Relaxed surfaces of AlCo3Fe2 (P-3m1)

Miller indices refer to the conventional cell with roughly a = 4.0 Å, c = 4.9 Å. A slab's termination, or an adsorbate's site, needn't be the most stable one. Unless it was free, the lattice is the bulk crystal's, which may come from another functional.

A (01-11) slab (8 Al, 24 Co and 16 Fe atoms, net moment 82.3 μB), relaxed in r2SCAN:
48
Lattice="4.0012 0 0 0 12.0541 0 0 0 25.4808" pbc="T T F"
Co 0 2.132 7.177
Fe 2.001 3.45 7.658
Fe 0 9.296 7.687
Co 0 4.696 8.134
Co 2.001 10.625 8.107
Al 2.001 6.118 8.417
Al 0 12.035 8.457
Co 2.001 1.37 8.848
Co 0 7.362 9.007
Fe 0 2.651 9.444
Fe 2.001 8.629 9.391
Co 2.001 4.035 9.93
Co 0 10.019 9.909
Fe 2.001 11.392 10.344
Fe 0 5.366 10.401
Co 0 0.609 10.855
Co 2.001 6.637 10.891
Al 2.001 1.988 11.286
Al 0 8.013 11.343
Co 0 3.36 11.787
Co 2.001 9.388 11.754
Fe 2.001 4.644 12.314
Fe 0 10.66 12.284
Co 2.001 12.03 12.713
Co 0 6.001 12.767
Fe 0 1.333 13.166
Fe 2.001 7.371 13.197
Co 2.001 2.616 13.694
Co 0 8.643 13.726
Al 2.001 10.017 14.138
Al 0 3.989 14.195
Co 2.001 5.368 14.626
Co 0 11.394 14.59
Fe 2.001 0.611 15.079
Fe 0 6.639 15.136
Co 0 1.942 15.55
Co 2.001 8.011 15.572
Fe 2.001 3.326 16.037
Fe 0 9.402 16.09
Co 2.001 10.669 16.474
Co 0 4.607 16.632
Al 2.001 5.996 17.024
Al 0 11.913 17.064
Co 2.001 1.28 17.347
Co 0 7.406 17.374
Fe 0 2.527 17.823
Fe 2.001 8.734 17.793
Co 2.001 3.845 18.304
